Relaxed point defects in Ag2HgSiSe4 (I-42m)

Each is one defect in a periodic cell, named by the atoms that it adds and removes. Nearby atoms may have rearranged, and its site needn't be the most stable one. Unless it was free, the lattice is the bulk crystal's, which may come from another functional.

One interstitial N atom (Ag12Hg6NSe24Si6, charge -3), loosely relaxed in r2SCAN+rVV10:
49
Lattice="2.9114 -8.7343 -5.9948 2.9114 8.7343 -5.9948 8.7343 -2.9114 5.9948" pbc="T T T"
Ag 6.013 -3.038 -9.059
Ag 8.572 -0.584 -8.587
Se 4.697 -1.237 -7.506
Se 4.622 4.551 -7.454
Se 10.733 -1.343 -7.427
Se 7.326 -4.515 -7.268
Se 7.211 1.272 -7.326
Hg 9.176 -2.997 -6.034
Si 5.891 -0.002 -5.964
Si 5.802 -5.615 -5.896
Si 5.849 5.747 -5.913
Hg 8.871 2.884 -5.748
Se 7.281 -1.275 -4.685
Se 13.285 -1.149 -4.725
Se 4.468 1.203 -4.651
Se 4.571 7.125 -4.704
Se 4.608 -4.16 -4.61
Se 6.388 -7.189 -4.487
Se 7 4.395 -4.493
Se 10.597 -4.479 -4.402
Se 10.367 1.058 -4.427
Ag 8.469 -5.921 -3.525
Ag 11.981 -2.575 -3.056
Ag 3.203 -5.705 -3
Ag 9.031 5.243 -2.959
Ag 6.168 -2.782 -2.837
Ag 2.747 0.13 -2.817
Ag 5.693 2.308 -2.658
Ag 8.038 -0.227 -2.411
Se 8.134 2.254 -1.852
Se 1.736 2.332 -1.752
Se 9.905 -7.314 -1.432
Se 7.567 -4.448 -1.431
Se 4.166 -1.664 -1.444
Se 9.99 -1.719 -1.449
Se 10.44 4.287 -1.068
Hg 11.696 -5.779 -0.27
Hg 5.566 0.047 -0.146
Hg 11.578 0.119 -0.12
Si 8.803 -3.092 -0.013
Si 8.888 -8.667 0.096
Si 7.955 2.221 0.422
N 6.696 1.333 1.041
Se 7.343 -1.989 1.236
Se 10.175 -4.264 1.369
Se 10.009 1.551 1.423
Ag 8.101 0.017 2.645
Ag 8.54 -5.69 2.911
Hg 8.994 -2.494 4.991

One interstitial S atom (Ag12Hg6SSe24Si6, charge -2), loosely relaxed in r2SCAN+rVV10:
49
Lattice="2.9114 -8.7343 -5.9948 2.9114 8.7343 -5.9948 8.7343 -2.9114 5.9948" pbc="T T T"
Se 4.678 -1.397 -7.39
Se 6.766 -4.315 -7.319
Se 10.247 -1.226 -7.34
Se 6.894 1.35 -7.341
Se 4.533 4.663 -7.218
Si 11.604 0.001 -5.966
Si 5.815 -5.876 -5.947
Hg 14.469 -2.993 -5.882
Si 5.731 -0.036 -5.947
Hg 8.651 -2.978 -5.844
Hg 8.701 2.601 -5.838
Hg 2.862 2.667 -5.65
Se 10.389 -4.435 -4.668
Se 7.185 -7.109 -4.63
Se 4.526 -4.558 -4.591
Se 7.225 4.617 -4.587
Se 4.732 7.212 -4.571
Se 7.077 -1.206 -4.534
Se 12.946 -1.22 -4.538
Se 10.368 1.142 -4.417
Se 4.55 1.229 -4.402
Ag 3.273 5.234 -3.855
Se 12.403 -6.56 -3.728
Ag 5.468 3.467 -3.087
Ag 8.911 -5.793 -3.019
Ag 5.962 -3.05 -3.014
Ag 11.862 -3.005 -2.98
Ag 2.668 -0.107 -3.007
Ag 5.821 -8.457 -2.873
Ag 2.795 -5.567 -2.949
Ag 11.581 2.983 -2.853
Ag 8.302 0.174 -2.75
Se 9.738 -2.13 -1.772
Se 10.03 -7.677 -1.48
Se 4.295 -1.601 -1.475
Se 7.283 -4.55 -1.36
Se 7.073 2.099 -1.379
Se 1.583 1.551 -1.294
Se 9.94 4.278 -1.321
S 9.806 0.865 -0.774
Hg 11.63 -5.965 -0.241
Si 8.688 -3.192 -0.16
Hg 6.061 -0.016 -0.221
Si 3.05 -2.834 -0.022
Si 8.88 2.674 0.082
Se 9.99 -4.396 1.304
Se 7.555 -1.731 1.256
Ag 9.314 -0.375 2.543
Ag 5.865 -2.672 3.044

One interstitial S atom (Ag12Hg6SSe24Si6), loosely relaxed in r2SCAN+rVV10:
49
Lattice="2.9114 -8.7343 -5.9948 2.9114 8.7343 -5.9948 8.7343 -2.9114 5.9948" pbc="T T T"
Ag 5.908 -2.805 -8.8
Se 7.564 1.502 -8.13
Se 7.104 -4.734 -7.519
Se 4.443 4.553 -7.376
Se 4.347 -1.39 -7.33
Se 10.338 -1.514 -7.207
S 5.849 1.676 -6.709
Si 5.761 -5.809 -5.992
Hg 8.498 -3.153 -5.955
Si 5.849 5.688 -5.98
Hg 14.442 -3.119 -5.852
Si 11.604 -0.115 -5.927
Hg 2.971 2.809 -5.824
Si 5.441 -0.137 -5.742
Se 4.716 -4.192 -4.777
Se 7.223 4.341 -4.76
Se 7.246 -1.069 -4.717
Se 7.126 -6.979 -4.568
Se 10.369 1.25 -4.561
Se 4.627 7.018 -4.562
Se 10.422 -4.455 -4.55
Se 13.052 -1.173 -4.511
Se 4.156 0.975 -4.19
Ag 5.834 2.753 -3.282
Ag 6.385 -9.093 -3.223
Ag 2.99 -5.269 -3.237
Ag 8.787 -5.657 -2.955
Ag 11.748 -2.788 -2.975
Ag 5.986 -2.588 -3.046
Ag 11.575 2.997 -2.953
Ag 8.73 0.142 -2.812
Ag 2.33 -0.252 -2.591
Se 9.796 -7.633 -1.536
Se 7.472 -3.997 -1.454
Se 4.143 -1.673 -1.375
Se 9.884 4.232 -1.42
Se 10.047 -1.574 -1.35
Se 7.316 1.687 -1.31
Se 1.372 1.693 -1.213
Hg 6.15 -6.012 -0.337
Hg 11.382 -6.04 -0.238
Si 8.746 -2.844 0.035
Si 8.7 2.91 0.036
Hg 5.74 -0.068 0.054
Se 9.955 -4.273 1.319
Se 10.133 1.78 1.409
Se 7.494 -1.574 1.465
Ag 5.679 -2.871 2.847
Ag 8.883 0.14 2.919

One interstitial S atom (Ag12Hg6SSe24Si6, charge +2), loosely relaxed in r2SCAN+rVV10:
49
Lattice="2.9114 -8.7343 -5.9948 2.9114 8.7343 -5.9948 8.7343 -2.9114 5.9948" pbc="T T T"
Ag 5.776 -2.658 -9.204
Se 6.965 -4.38 -7.512
Se 7.044 1.21 -7.51
Se 4.459 -1.224 -7.436
Se 4.448 4.507 -7.375
Se 10.24 -1.172 -7.299
Si 5.821 -5.72 -6.045
Hg 3.073 -3.061 -6.005
Hg 8.693 -3.032 -5.985
Hg 14.418 -2.962 -5.993
Si 5.806 -0.036 -6.02
Hg 8.737 2.505 -6.015
Hg 2.919 2.633 -5.993
Si 11.662 -0.055 -5.906
Se 7.35 4.659 -4.908
Se 7.198 -6.97 -4.724
Se 4.67 7.215 -4.701
Se 10.528 -4.402 -4.597
Se 7.106 -1.285 -4.617
Se 4.787 1.459 -4.58
Se 4.694 -4.494 -4.513
Se 12.96 -1.305 -4.511
Se 10.511 1.309 -4.459
Ag 5.955 -8.571 -3.116
Ag 9.017 -5.832 -3.098
Ag 8.495 0.312 -3.142
Ag 5.987 3.504 -3.069
Ag 2.933 -5.679 -3
Ag 3.116 0.305 -2.947
Ag 6.245 -3.021 -2.847
Ag 11.488 -2.604 -2.74
Ag 8.23 5.571 -2.652
Se 4.138 -1.814 -1.745
Se 7.279 1.832 -1.483
Se 1.585 1.678 -1.385
Se 10.031 4.087 -1.443
Se 10.026 -7.475 -1.303
Se 7.614 -4.498 -1.319
Se 9.672 -1.457 -1.331
Hg 5.247 0.169 -0.584
Si 2.887 -2.917 -0.113
Si 8.914 -3.164 -0.028
Si 8.691 2.885 -0.014
Se 10.082 1.62 1.327
Se 10.396 -4.141 1.377
S 7.075 -0.347 1.378
Se 7.621 -2.384 1.799
Ag 8.975 -5.654 2.909
Ag 8.82 0.103 3.026

One interstitial S atom (Ag12Hg6SSe24Si6, charge -1, atomic moments summing to 0.7 μB), loosely relaxed in r2SCAN+rVV10:
49
Lattice="2.9114 -8.7343 -5.9948 2.9114 8.7343 -5.9948 8.7343 -2.9114 5.9948" pbc="T T T"
Ag 5.975 -2.586 -9.113
Se 6.876 -4.687 -7.662
Se 7.083 1.099 -7.431
Se 4.628 4.501 -7.358
Se 4.472 -1.449 -7.328
Se 10.274 -1.282 -7.331
Hg 8.424 -3.06 -6.342
Si 5.644 -5.815 -6.06
Si 5.763 -0.125 -5.993
Hg 8.597 2.685 -5.916
Si 11.561 -0.112 -5.783
Se 10.562 -3.999 -5.002
Se 7.118 -6.875 -4.746
Se 7.083 -1.406 -4.653
Se 4.71 7.311 -4.69
Se 4.561 -4.426 -4.615
Se 4.594 1.246 -4.588
Se 7.289 4.681 -4.614
Se 12.958 -1.307 -4.422
Se 10.332 1.241 -4.413
S 10.205 -7.062 -4.178
Ag 8.809 -5.084 -3.404
Ag 5.965 3.025 -3.174
Ag 6.149 -8.548 -3.087
Ag 3.087 -5.787 -2.972
Ag 8.617 -0.095 -3.033
Ag 5.993 -2.982 -2.854
Ag 2.912 0.176 -2.867
Ag 11.633 -2.97 -2.801
Ag 8.923 5.893 -2.721
Se 7.401 1.624 -1.532
Se 9.884 -1.694 -1.378
Se 4.232 -1.615 -1.447
Se 9.932 3.889 -1.426
Se 9.771 -7.577 -1.265
Se 7.499 -4.416 -1.3
Se 1.372 1.605 -1.349
Hg 11.669 -0.175 -0.083
Hg 5.905 -0.054 -0.052
Hg 11.281 5.621 -0.06
Hg 11.412 -6.048 0.029
Si 2.971 -2.891 -0.001
Si 8.717 -3.04 0.077
Si 8.473 2.67 0.264
Se 10.351 1.676 1.307
Se 10.143 -4.166 1.446
Se 7.515 -1.718 1.458
Ag 8.878 -5.806 3.003
Ag 8.892 0.2 2.971

One interstitial S atom (Ag12Hg6SSe24Si6, charge +1, atomic moments summing to 0.7 μB), loosely relaxed in r2SCAN+rVV10:
49
Lattice="2.9114 -8.7343 -5.9948 2.9114 8.7343 -5.9948 8.7343 -2.9114 5.9948" pbc="T T T"
Ag 5.801 -2.87 -9.119
Se 7.039 -4.552 -7.488
Se 4.548 -1.265 -7.462
Se 7.061 1.327 -7.449
Se 4.419 4.594 -7.331
Se 10.16 -1.134 -7.153
Hg 3.176 -3.237 -6.17
Si 5.83 -5.85 -6.02
Hg 8.666 -3.149 -5.96
Si 5.845 -0.027 -6.04
Si 11.655 0.047 -5.899
Hg 8.749 2.673 -5.926
Se 7.166 -7.102 -4.703
Se 7.167 -1.261 -4.654
Se 13.086 -1.205 -4.663
Se 7.292 4.696 -4.719
Se 10.504 -4.486 -4.567
Se 4.689 1.358 -4.61
Se 4.592 7.182 -4.619
Se 4.69 -4.561 -4.523
Se 10.519 1.385 -4.419
Ag 8.614 -5.581 -3.165
Ag 8.659 0.194 -3.096
Ag 5.968 3.172 -3.127
Ag 5.882 -8.619 -3.035
Ag 5.952 -2.808 -2.985
Ag 11.767 -2.704 -3.024
Ag 2.92 0.298 -3.045
Ag 2.862 -5.629 -2.942
Ag 8.47 6.041 -2.792
Se 4.015 -1.672 -1.627
Se 9.904 -1.61 -1.523
Se 7.35 1.686 -1.454
Se 9.895 4.166 -1.524
Se 1.509 1.734 -1.423
Se 9.792 -7.225 -1.333
Se 7.39 -4.21 -1.319
Hg 5.642 -0.063 -0.419
Si 8.995 -3.157 -0.135
Hg 11.665 -0.231 -0.094
Hg 11.595 5.688 -0.132
Si 2.894 -2.889 -0.021
Si 8.707 2.873 -0.025
Se 10.461 -4.276 1.196
Se 10.05 1.564 1.275
S 6.691 -0.784 1.847
Se 8.249 -2.349 1.904
Ag 8.999 -5.539 2.93
Ag 8.655 0.441 3.125

One interstitial Na atom (Ag12Hg6NaSe24Si6, charge +1), loosely relaxed in r2SCAN+rVV10:
49
Lattice="2.9114 -8.7343 -5.9948 2.9114 8.7343 -5.9948 8.7343 -2.9114 5.9948" pbc="T T T"
Ag 6.003 -2.754 -9.026
Se 7.078 -4.584 -7.476
Se 7.113 1.236 -7.467
Se 4.58 -1.292 -7.387
Se 10.366 -1.296 -7.381
Se 4.475 4.441 -7.341
Hg 8.539 -2.831 -6.11
Si 5.771 -5.715 -5.983
Si 5.819 0.042 -6
Hg 8.57 2.886 -6
Si 5.764 5.74 -5.992
Hg 14.322 -2.915 -5.903
Se 10.269 -4.533 -4.726
Se 10.43 1.408 -4.671
Se 4.638 7.239 -4.688
Se 4.485 -4.455 -4.592
Se 7.196 -1.109 -4.569
Se 4.594 1.379 -4.61
Se 7.174 -6.795 -4.481
Se 12.803 -1.291 -4.481
Se 7.112 4.596 -4.54
Ag 6.164 -3.034 -3.202
Ag 6.011 -8.665 -3.06
Ag 2.901 -5.827 -3.014
Ag 11.518 -3.094 -2.962
Ag 8.872 0.2 -2.956
Ag 3.118 0.052 -2.94
Ag 6.016 2.846 -2.927
Ag 9.559 -5.362 -2.294
Se 4.218 -1.944 -1.568
Se 10.053 4.151 -1.485
Se 10.267 -7.714 -1.391
Se 9.979 -1.642 -1.422
Se 7.459 -4.247 -1.329
Se 1.709 1.476 -1.22
Se 7.425 1.502 -1.234
Hg 4.874 0.045 -0.148
Si 8.756 2.943 -0.068
Si 8.732 -8.73 0.003
Hg 11.561 -5.699 0.031
Si 8.673 -2.847 0.026
Hg 11.494 -0.043 0.055
Se 7.35 -1.528 1.286
Se 10.044 -4.028 1.452
Se 10.045 1.774 1.467
Na 7.025 1.248 1.709
Ag 9.233 -0.437 2.756
Ag 8.91 -5.814 2.948
Ag 5.916 -2.83 3.017

One interstitial Na atom (Ag12Hg6NaSe24Si6, charge -1), loosely relaxed in r2SCAN+rVV10:
49
Lattice="2.9114 -8.7343 -5.9948 2.9114 8.7343 -5.9948 8.7343 -2.9114 5.9948" pbc="T T T"
Ag 6.039 -2.781 -8.986
Se 7.07 1.089 -7.611
Se 7.229 -4.594 -7.52
Se 4.518 -1.329 -7.416
Se 10.335 -1.253 -7.425
Se 4.1 4.006 -7.073
Hg 8.472 2.756 -6.158
Si 5.516 5.503 -6.087
Si 5.964 -5.727 -5.961
Hg 8.624 -2.899 -6.045
Si 5.773 -0.015 -6.048
Se 4.566 7.13 -4.787
Se 4.687 -4.386 -4.675
Se 4.496 1.267 -4.668
Se 10.421 1.445 -4.727
Se 7.065 4.546 -4.684
Se 10.49 -4.281 -4.648
Se 7.166 -1.16 -4.614
Se 13.034 -1.038 -4.628
Se 7.208 -6.684 -4.36
Ag 6.12 -8.776 -3.372
Ag 6.008 2.724 -3.092
Ag 11.857 -2.678 -2.962
Ag 8.829 0.264 -3.02
Ag 3.038 -5.54 -2.882
Ag 8.959 -5.308 -2.755
Ag 3.78 -0.148 -2.67
Ag 5.901 -2.253 -2.631
Se 3.355 -2.652 -2.154
Se 10.064 -7.449 -1.509
Se 9.843 -1.732 -1.468
Se 10.135 4.258 -1.494
Se 7.242 -4.097 -1.294
Se 2.05 1.425 -1.302
Se 7.539 1.689 -1.252
Hg 5.211 -0.582 -0.249
Hg 11.581 -11.454 -0.108
Si 8.72 -8.668 -0.086
Si 8.821 3.097 -0.053
Hg 11.573 -5.835 0.143
Si 8.68 -2.985 0.083
Hg 10.917 -0.145 0.298
Se 10.077 -4.115 1.456
Se 7.616 -1.638 1.54
Na 6.959 1.128 1.468
Se 9.86 1.86 1.628
Ag 5.781 -2.866 2.923
Ag 9.001 -5.981 3.08
Ag 8.982 -0.323 3.356

One interstitial Na atom (Ag12Hg6NaSe24Si6, atomic moments summing to 0.7 μB), loosely relaxed in r2SCAN+rVV10:
49
Lattice="2.9114 -8.7343 -5.9948 2.9114 8.7343 -5.9948 8.7343 -2.9114 5.9948" pbc="T T T"
Ag 5.5 -3.138 -8.964
Ag 8.671 -0.025 -9.045
Ag 5.773 2.988 -8.856
Se 4.477 -1.27 -7.406
Se 10.306 -1.316 -7.404
Se 7.043 1.214 -7.377
Se 7.022 -4.525 -7.331
Se 4.335 4.473 -7.305
Hg 2.996 -3.102 -6.073
Hg 2.984 2.536 -6.126
Hg 8.811 -3.042 -6.008
Si 5.828 -0.114 -5.959
Si 11.596 -0.048 -5.994
Si 5.849 -5.887 -5.911
Hg 8.677 2.665 -5.853
Si 5.673 5.726 -5.921
Se 7.114 -7.253 -4.682
Se 13.059 -1.207 -4.693
Se 7.114 -1.417 -4.603
Se 7.133 4.563 -4.604
Se 4.552 -4.603 -4.514
Se 10.44 -4.574 -4.492
Se 10.272 1.048 -4.458
Se 4.609 1.163 -4.494
Se 4.412 6.929 -4.421
Ag 8.254 -5.451 -3.152
Ag 11.758 -2.764 -3.097
Ag 2.687 0.09 -3.089
Ag 5.697 3.076 -3.059
Ag 11.468 2.865 -3.003
Ag 5.634 -2.815 -2.894
Ag 8.436 -0.044 -2.758
Ag 11.964 -8.019 -2.431
Se 9.676 -7.285 -1.455
Se 9.936 -1.808 -1.425
Se 3.786 -1.612 -1.368
Se 1.59 1.672 -1.36
Se 7.353 1.878 -1.383
Se 10.004 4.355 -1.434
Se 7.246 -4.181 -1.172
Hg 6.381 -0.914 -0.762
Si 8.799 3.012 -0.062
Hg 0.133 -0.122 0.013
Si 8.801 -3.078 0.134
Se 9.943 1.473 1.198
Se 10.09 -4.459 1.397
Na 6.937 1.047 1.457
Se 7.899 -1.668 1.667
Ag 5.839 -2.688 2.829

One interstitial P atom (Ag12Hg6PSe24Si6, charge -1), relaxed in r2SCAN+rVV10:
49
Lattice="2.9114 -8.7343 -5.9948 2.9114 8.7343 -5.9948 8.7343 -2.9114 5.9948" pbc="T T T"
Ag 6.019 2.933 -8.754
Ag 6.626 -3.18 -8.624
Ag 8.592 -0.57 -8.614
Se 4.754 -1.415 -7.616
Se 10.751 -1.447 -7.489
Se 4.53 4.683 -7.493
Se 7.232 1.219 -7.247
Se 7.479 -4.927 -6.971
Si 5.775 -0.063 -6.051
Hg 8.958 -2.617 -5.961
Si 5.68 -5.795 -5.807
Se 4.134 1.044 -4.965
Se 6.833 -1.619 -4.727
Se 10.281 1.093 -4.685
Se 4.373 -4.392 -4.612
Se 6.794 4.464 -4.573
Se 4.429 7.097 -4.62
Se 13.034 -1.131 -4.503
Se 10.357 -4.427 -4.391
Se 6.591 -7.123 -4.171
Ag 5.074 2.702 -3.275
Ag 8.607 -0.54 -3.246
Ag 8.885 5.277 -3.218
Ag 11.408 2.851 -3.143
Ag 8.691 -5.956 -3.03
Ag 11.796 -2.813 -2.935
Ag 3.042 -0.116 -2.827
Ag 5.599 -3.012 -2.706
Se 7.593 1.919 -2.701
Se 10.157 -7.488 -1.478
Se 7.525 -4.229 -1.369
Se 10.042 -1.618 -1.379
Se 1.645 1.682 -1.382
Se 10.082 4.129 -1.188
Se 4.366 -1.447 -1.067
P 7.982 1.166 -0.65
Hg 11.621 -5.585 -0.215
Hg 11.428 0.377 -0.117
Hg 11.599 -11.488 -0.027
Si 8.87 -8.694 -0.032
Si 2.903 -2.796 -0.028
Si 8.748 -2.905 0.076
Hg 5.852 -5.635 0.193
Hg 5.825 1.158 0.447
Si 8.849 2.965 0.369
Se 10.033 -4.238 1.437
Se 7.348 -1.743 1.372
Se 10.248 1.82 1.816
Ag 8.81 -0.146 2.717

One interstitial P atom (Ag12Hg6PSe24Si6, charge +1), loosely relaxed in r2SCAN+rVV10:
49
Lattice="2.9114 -8.7343 -5.9948 2.9114 8.7343 -5.9948 8.7343 -2.9114 5.9948" pbc="T T T"
Ag 6.098 -2.841 -9.036
Ag 8.873 -0.273 -8.734
Se 7.097 -4.755 -7.475
Se 7.103 1.19 -7.458
Se 4.591 -1.381 -7.441
Se 4.518 4.459 -7.269
Se 10.463 -1.536 -7.148
Si 5.542 -5.644 -6.069
Hg 14.294 -3.022 -5.966
Si 5.798 -0.051 -6.023
Hg 8.637 2.867 -6.039
Hg 8.435 -3.067 -5.921
Si 11.674 -0.049 -5.889
Se 4.372 -4.257 -4.695
Se 4.61 1.355 -4.683
Se 4.677 7.249 -4.689
Se 10.282 -4.616 -4.614
Se 7.168 -1.195 -4.578
Se 10.403 1.324 -4.601
Se 7.278 4.708 -4.602
Se 13.003 -1.241 -4.456
Se 6.441 -6.425 -4.016
P 7.944 -8.037 -3.946
Ag 6.097 2.919 -3.185
Ag 11.727 -3.048 -3.118
Ag 6.089 -3.016 -3.047
Ag 3.098 0.168 -2.974
Ag 3.024 -5.663 -2.938
Ag 8.877 0.034 -2.911
Ag 9.037 -6.068 -2.835
Se 4.184 -1.826 -1.636
Se 10.067 -1.794 -1.468
Se 7.581 -4.349 -1.378
Se 7.388 1.538 -1.408
Se 9.971 4.039 -1.439
Se 10.25 -7.688 -1.274
Se 1.609 1.485 -1.286
Hg 5.443 -0.022 -0.232
Hg 11.39 -5.581 -0.048
Si 2.955 -2.926 -0.029
Si 8.745 -2.944 0.02
Hg 11.434 -0.076 -0.012
Si 8.669 2.812 0.005
Se 7.493 -1.549 1.234
Se 10.034 -4.061 1.536
Se 10.069 1.709 1.452
Ag 8.961 -0.167 2.889
Ag 8.89 -5.893 3.004
Ag 6.107 -2.747 3.044

One interstitial P atom (Ag12Hg6PSe24Si6, charge +3), relaxed in r2SCAN+rVV10:
49
Lattice="2.9114 -8.7343 -5.9948 2.9114 8.7343 -5.9948 8.7343 -2.9114 5.9948" pbc="T T T"
Ag 5.937 -2.5 -9.079
Ag 5.681 2.857 -8.869
Se 7.046 -4.449 -7.559
Se 7.11 1.157 -7.489
Se 4.402 4.506 -7.355
Se 10.418 -1.37 -7.34
Se 4.506 -1.324 -7.299
Hg 8.436 -2.703 -6.209
Si 5.776 -5.675 -6.139
Si 5.827 -0.014 -5.975
Hg 2.941 2.674 -6
Hg 8.683 2.673 -5.998
Si 5.736 5.76 -6.023
Si 11.626 -0.104 -5.85
Hg 3.058 -3.05 -5.836
Se 7.259 -7.092 -4.896
Se 10.322 -4.648 -4.732
Se 7.165 4.568 -4.685
Se 4.752 7.308 -4.622
Se 4.598 -4.714 -4.459
Se 12.93 -1.436 -4.53
Se 7.105 -1.226 -4.509
Se 10.289 1.146 -4.471
Se 4.72 1.369 -4.537
Ag 2.829 0.376 -3.082
Ag 6.201 -8.6 -2.982
Ag 11.611 -3.051 -3.001
Ag 5.756 -2.859 -3.05
Ag 6.01 3.044 -2.929
Ag 8.61 -0.011 -2.743
Ag 8.1 -6.256 -2.492
Se 3.937 -1.626 -1.563
Se 10.152 4.337 -1.573
Se 1.488 1.863 -1.493
Se 10.017 -1.73 -1.407
Se 7.308 -4.132 -1.264
Se 9.981 -7.475 -1.203
Se 7.438 1.74 -1.145
Si 9.059 3.074 -0.097
Si 8.873 -3.078 0.043
Hg 5.86 -1.298 -0.014
Hg 0.117 0.034 -0.036
P 6.691 1.851 1.155
Se 10.303 1.809 1.317
Se 10.192 -4.244 1.456
Se 7.813 -1.633 1.524
Ag 5.832 -2.768 2.846
Ag 8.782 -5.882 2.854
Ag 8.696 0.558 2.859

One interstitial P atom (Ag12Hg6PSe24Si6, atomic moments summing to 0.6 μB), loosely relaxed in r2SCAN+rVV10:
49
Lattice="2.9114 -8.7343 -5.9948 2.9114 8.7343 -5.9948 8.7343 -2.9114 5.9948" pbc="T T T"
Ag 6.116 -2.818 -9.059
Ag 9.046 -0.456 -8.775
Se 7.078 -4.749 -7.502
Se 7.192 1.112 -7.496
Se 4.597 -1.371 -7.429
Se 4.545 4.364 -7.313
Se 10.511 -1.61 -7.022
Hg 8.606 2.906 -6.105
Si 5.526 -5.59 -6.042
Si 5.811 -0.02 -6.039
Si 5.813 5.771 -6.045
Hg 8.351 -3.048 -5.926
Hg 14.224 -2.935 -5.919
Si 11.686 -0.074 -5.809
Se 4.345 -4.13 -4.757
Se 10.239 -4.629 -4.66
Se 4.63 1.408 -4.703
Se 4.673 7.26 -4.734
Se 7.159 -1.164 -4.553
Se 10.403 1.357 -4.609
Se 7.266 4.711 -4.621
Se 12.98 -1.249 -4.306
P 7.999 -7.871 -4.053
Se 6.405 -6.307 -4.027
Ag 11.638 -3.135 -3.108
Ag 6.185 2.9 -3.141
Ag 3.199 -5.683 -2.989
Ag 6.159 -3.072 -3.041
Ag 3.154 0.229 -2.953
Ag 8.909 0.066 -2.91
Ag 9.306 -6.103 -2.737
Se 4.102 -1.946 -1.753
Se 7.639 -4.388 -1.379
Se 10.053 -1.788 -1.447
Se 7.388 1.489 -1.353
Se 10.014 4.053 -1.427
Se 1.611 1.5 -1.259
Se 10.346 -7.809 -1.154
Hg 5.066 -0.06 -0.288
Hg 11.267 -5.517 -0.083
Si 8.698 -2.914 0.036
Hg 11.403 -0.034 -0.002
Si 8.664 2.816 -0.021
Se 7.382 -1.509 1.164
Se 10.034 1.717 1.474
Se 10.001 -3.991 1.576
Ag 8.94 -0.275 2.836
Ag 8.922 -5.913 3.021
Ag 6.121 -2.713 3.061

One interstitial P atom (Ag12Hg6PSe24Si6, charge +2, atomic moments summing to 0.6 μB), relaxed in r2SCAN+rVV10:
49
Lattice="2.9114 -8.7343 -5.9948 2.9114 8.7343 -5.9948 8.7343 -2.9114 5.9948" pbc="T T T"
Ag 5.993 -2.588 -9.197
Ag 5.651 2.83 -9.116
Se 7.044 -4.56 -7.672
Se 7.046 1.236 -7.482
Se 4.529 -1.414 -7.377
Se 10.416 -1.258 -7.419
Se 4.58 4.448 -7.311
Hg 8.33 -2.629 -6.5
Si 5.78 -5.701 -6.143
Si 5.765 -0.025 -6.047
Si 11.627 -0.147 -5.804
Hg 8.427 2.677 -5.761
Hg 3.126 -2.853 -5.591
Se 7.227 -7.239 -5.1
Se 10.145 -4.689 -5.006
Se 4.797 7.373 -4.656
Se 7.155 -1.196 -4.647
Se 4.546 1.262 -4.612
Se 10.347 1.216 -4.503
Se 7.182 4.702 -4.528
Se 4.697 -4.659 -4.432
Se 12.75 -1.591 -4.438
P 9.251 -6.61 -4.132
Ag 5.965 2.872 -3.153
Ag 11.39 -3.501 -3.088
Ag 6.068 -2.9 -3.07
Ag 6.207 -8.333 -2.957
Ag 8.883 -0.193 -2.874
Ag 2.857 0.283 -2.829
Ag 8.558 -5.921 -1.915
Se 4.098 -1.719 -1.637
Se 7.472 1.511 -1.54
Se 10.074 4.211 -1.545
Se 10.123 -1.887 -1.417
Se 1.414 1.857 -1.446
Se 10.22 -7.594 -0.953
Se 7.185 -4.085 -1.032
Hg 6.111 -0.665 -0.427
Si 8.83 2.825 -0.266
Si 2.927 -2.904 -0.015
Hg 11.579 -0.127 -0.021
Hg 11.64 5.816 -0.004
Si 8.829 -2.98 0.108
Se 10.178 1.801 1.265
Se 7.719 -1.483 1.446
Se 10.105 -4.168 1.573
Ag 6.006 -2.707 2.93
Ag 8.624 0.565 2.86
Ag 8.882 -5.966 2.997

One interstitial P atom (Ag12Hg6PSe24Si6, charge -3), relaxed in r2SCAN+rVV10:
49
Lattice="2.9114 -8.7343 -5.9948 2.9114 8.7343 -5.9948 8.7343 -2.9114 5.9948" pbc="T T T"
Ag 8.705 -0.436 -8.81
Ag 6.679 -2.902 -8.56
Se 4.708 -1.342 -7.468
Se 4.642 4.637 -7.462
Se 10.599 -1.468 -7.37
Se 7.182 1.158 -7.258
Se 7.48 -4.885 -7.147
Hg 8.558 -2.54 -5.998
Si 5.645 0.077 -5.937
Si 5.821 -5.796 -5.849
Hg 8.419 3.116 -5.786
Se 4.135 1.42 -4.979
Se 4.446 -4.365 -4.766
Se 10.265 1.175 -4.718
Se 4.399 7.195 -4.701
Se 10.236 -4.326 -4.52
Se 6.763 -1.329 -4.471
Se 13.03 -1.003 -4.429
Se 6.67 4.505 -4.385
Se 6.73 -7.008 -4.179
Ag 11.88 -2.908 -3.086
Ag 8.897 -0.544 -3.148
Ag 3.057 -0.17 -3.097
Ag 8.781 5.363 -3.097
Ag 8.884 -5.97 -3.04
Ag 11.344 2.818 -2.938
Ag 3.364 -5.685 -2.793
Ag 5.647 -3.185 -2.735
Ag 5.305 1.653 -2.69
Se 7.874 2.002 -2.571
Se 10.17 -7.691 -1.551
Se 1.793 1.684 -1.458
Se 7.404 -4.48 -1.291
Se 10.018 -1.986 -1.343
Se 4.289 -1.54 -1.187
Se 10.121 4.296 -1.063
Hg 10.892 0.825 -0.69
P 8.311 1.2 -0.5
Hg 11.493 -5.699 -0.317
Hg 11.591 -11.2 -0.11
Si 8.805 -8.693 -0.017
Si 2.873 -2.827 0.025
Hg 5.784 0.617 -0.026
Si 8.663 -3.103 0.059
Si 8.929 3.08 0.539
Se 9.969 -4.401 1.446
Se 7.394 -1.841 1.421
Se 10.144 2.113 2.182
Ag 9.068 -0.184 2.409
